Relaxed structures: Fm-3m KCl(100) on I-43m Ca4Al6O13(100)

4 cells of KCl(100) on 1 of Ca4Al6O13(100), with [01-1] along [001]; the film is strained by −0.5% and −0.5% in the plane and +0.4% along its normal. The learned potential PET-MAD placed the film on the substrate, for up to three pairs of terminations. DFT then relaxed up to 6 Å on each side of the interface, with the rest of the substrate held and the rest of the film rigid, and the same atoms of each slab alone.

The interface (30 Al, 20 Ca, 24 Cl, 24 K and 65 O atoms), relaxed in r2SCAN+rVV10:
163
Lattice="8.7841 0 0 0 8.7841 0 0 0 53.76" pbc="T T F"
O 0.798 2.04 6.884
Ca 3.032 1.887 6.96
Al 0.293 3.564 7.454
O 1.289 4.854 7.886
O 4.991 1.2 7.981
O 7.483 3.464 8.043
Ca 7.353 1.173 8.083
O 5.714 5.687 8.542
O 3.197 3.094 8.708
Al 2.229 4.425 9.289
Al 6.621 4.373 9.263
Al 4.478 2.107 9.4
Al 4.611 6.43 9.556
O 8.444 0.33 9.731
O 5.654 3.172 10.14
O 3.149 5.717 10.057
O 7.582 5.138 10.521
O 3.624 1.178 10.621
O 1.282 3.696 10.585
O 5.221 7.58 10.644
Ca 1.317 1.418 10.73
Ca 7.533 7.421 10.75
Al 0.001 4.402 11.544
Al 4.389 8.777 11.635
Ca 5.776 3.036 12.403
Ca 2.992 5.713 12.408
O 8.02 3.184 12.544
O 0.766 5.644 12.521
O 5.582 0.815 12.606
O 3.183 7.943 12.59
O 1.229 1.229 12.992
O 7.555 7.555 12.992
Al 2.196 0 13.779
Al 6.588 0 13.779
Al 0 2.196 13.779
O 4.392 4.392 13.779
Al 0 6.588 13.779
O 7.555 1.229 14.566
O 1.229 7.555 14.566
O 3.163 0.787 15.008
O 0.787 3.163 15.008
O 7.997 5.621 15.008
O 5.621 7.997 15.008
Ca 3.043 3.043 15.129
Ca 5.742 5.742 15.129
Al 4.392 0 15.975
Al 0 4.392 15.975
Ca 7.434 1.349 16.822
Ca 1.349 7.434 16.822
O 5.179 1.229 16.942
O 7.555 3.605 16.942
O 1.229 5.179 16.942
O 3.605 7.555 16.942
O 3.163 3.163 17.384
O 5.621 5.621 17.384
O 0 0 18.171
Al 4.392 2.196 18.171
Al 2.196 4.392 18.171
Al 6.588 4.392 18.171
Al 4.392 6.588 18.171
O 5.621 3.163 18.958
O 3.163 5.621 18.958
O 3.605 1.229 19.4
O 1.229 3.605 19.4
O 7.555 5.179 19.4
O 5.179 7.555 19.4
Ca 1.349 1.349 19.521
Ca 7.434 7.434 19.521
Al 4.392 0 20.367
Al 0 4.392 20.367
Ca 5.742 3.043 21.214
Ca 3.043 5.742 21.214
O 5.621 0.787 21.334
O 7.997 3.163 21.334
O 0.787 5.621 21.334
O 3.163 7.997 21.334
O 1.229 1.229 21.776
O 7.555 7.555 21.776
Al 2.196 0 22.563
Al 6.588 0 22.563
Al 0 2.196 22.563
O 4.392 4.392 22.563
Al 0 6.588 22.563
O 7.555 1.229 23.35
O 1.229 7.555 23.35
O 3.195 0.789 23.762
O 0.772 3.196 23.785
O 8.033 5.659 23.843
O 5.616 7.943 23.773
Ca 3.014 3.027 23.898
Ca 5.802 5.697 23.972
Al 4.369 8.718 24.728
Al 8.778 4.389 24.804
Ca 7.391 1.389 25.623
Ca 1.187 7.386 25.556
O 3.539 7.432 25.624
O 7.484 3.68 25.734
O 5.087 1.085 25.809
O 1.163 5.126 25.872
O 3.187 3.259 26.135
O 5.688 5.704 26.371
O 0.246 0.261 26.552
Al 4.152 6.311 26.737
Al 4.248 2.129 26.957
Al 2.142 4.323 27.078
Al 6.604 4.365 27.097
O 5.589 3.057 27.618
O 3.086 5.627 27.852
Ca 1.252 1.029 28.258
O 1.344 3.373 28.29
O 3.634 1.285 28.371
O 7.573 4.799 28.501
Al 8.597 3.536 29.052
Ca 5.77 1.693 29.292
O 8.007 1.94 29.299
K 3.142 5.938 30.448
K 7.316 6.248 30.664
Cl 1.087 8.201 30.881
K 2.92 1.853 31.048
Cl 0.62 4.109 31.243
Cl 5.306 8.471 31.206
Cl 5.37 3.649 31.267
K 7.856 1.462 31.763
Cl 2.897 1.766 34.242
Cl 7.355 6.188 34.248
K 5.193 3.938 34.338
Cl 3.015 6.097 34.307
K 0.856 8.231 34.327
K 5.129 8.334 34.338
K 0.763 4.024 34.404
Cl 7.401 1.726 34.584
K 2.977 1.744 37.492
K 7.369 1.744 37.492
Cl 0.781 3.94 37.492
Cl 5.173 3.94 37.492
K 2.977 6.136 37.492
K 7.369 6.136 37.492
Cl 0.781 8.332 37.492
Cl 5.173 8.332 37.492
Cl 2.977 1.744 40.623
Cl 7.369 1.744 40.623
K 0.781 3.94 40.623
K 5.173 3.94 40.623
Cl 2.977 6.136 40.623
Cl 7.369 6.136 40.623
K 0.781 8.332 40.623
K 5.173 8.332 40.623
K 2.984 1.749 43.751
K 7.376 1.749 43.751
Cl 0.785 3.944 43.751
Cl 5.177 3.944 43.751
K 2.984 6.141 43.751
K 7.376 6.141 43.751
Cl 0.785 8.336 43.751
Cl 5.177 8.336 43.751
K 0.78 3.943 46.847
K 5.172 3.943 46.847
K 0.78 8.335 46.847
K 5.172 8.335 46.847
Cl 2.975 1.747 46.872
Cl 7.367 1.747 46.872
Cl 2.975 6.139 46.872
Cl 7.367 6.139 46.872

The strained slab of Fm-3m KCl(100) alone (24 Cl and 24 K atoms), relaxed in r2SCAN+rVV10:
48
Lattice="8.7841 0 0 0 8.7841 0 0 0 28.8" pbc="T T F"
K 7.372 1.742 6.613
K 2.973 1.751 6.612
Cl 0.775 3.943 6.589
Cl 5.171 3.941 6.589
K 2.97 6.137 6.611
K 7.357 6.143 6.612
Cl 0.786 8.332 6.59
Cl 5.175 8.335 6.586
Cl 2.976 1.744 9.709
Cl 7.372 1.742 9.71
K 0.779 3.94 9.707
K 5.176 3.935 9.706
Cl 2.977 6.133 9.709
Cl 7.367 6.135 9.707
K 0.784 8.328 9.706
K 5.174 8.332 9.702
K 2.98 1.742 12.833
K 7.372 1.742 12.833
Cl 0.784 3.938 12.833
Cl 5.176 3.938 12.833
K 2.98 6.134 12.833
K 7.372 6.134 12.833
Cl 0.784 8.33 12.833
Cl 5.176 8.33 12.833
Cl 2.98 1.742 15.965
Cl 7.372 1.742 15.965
K 0.784 3.938 15.965
K 5.176 3.938 15.965
Cl 2.98 6.134 15.965
Cl 7.372 6.134 15.965
K 0.784 8.33 15.965
K 5.176 8.33 15.965
K 2.987 1.747 19.093
K 7.379 1.747 19.093
Cl 0.788 3.942 19.093
Cl 5.18 3.942 19.093
K 2.987 6.139 19.093
K 7.379 6.139 19.093
Cl 0.788 8.334 19.093
Cl 5.18 8.334 19.093
Cl 2.978 1.745 22.214
Cl 7.37 1.745 22.214
K 0.783 3.94 22.189
K 5.175 3.94 22.189
Cl 2.978 6.137 22.214
Cl 7.37 6.137 22.214
K 0.783 8.332 22.189
K 5.175 8.332 22.189
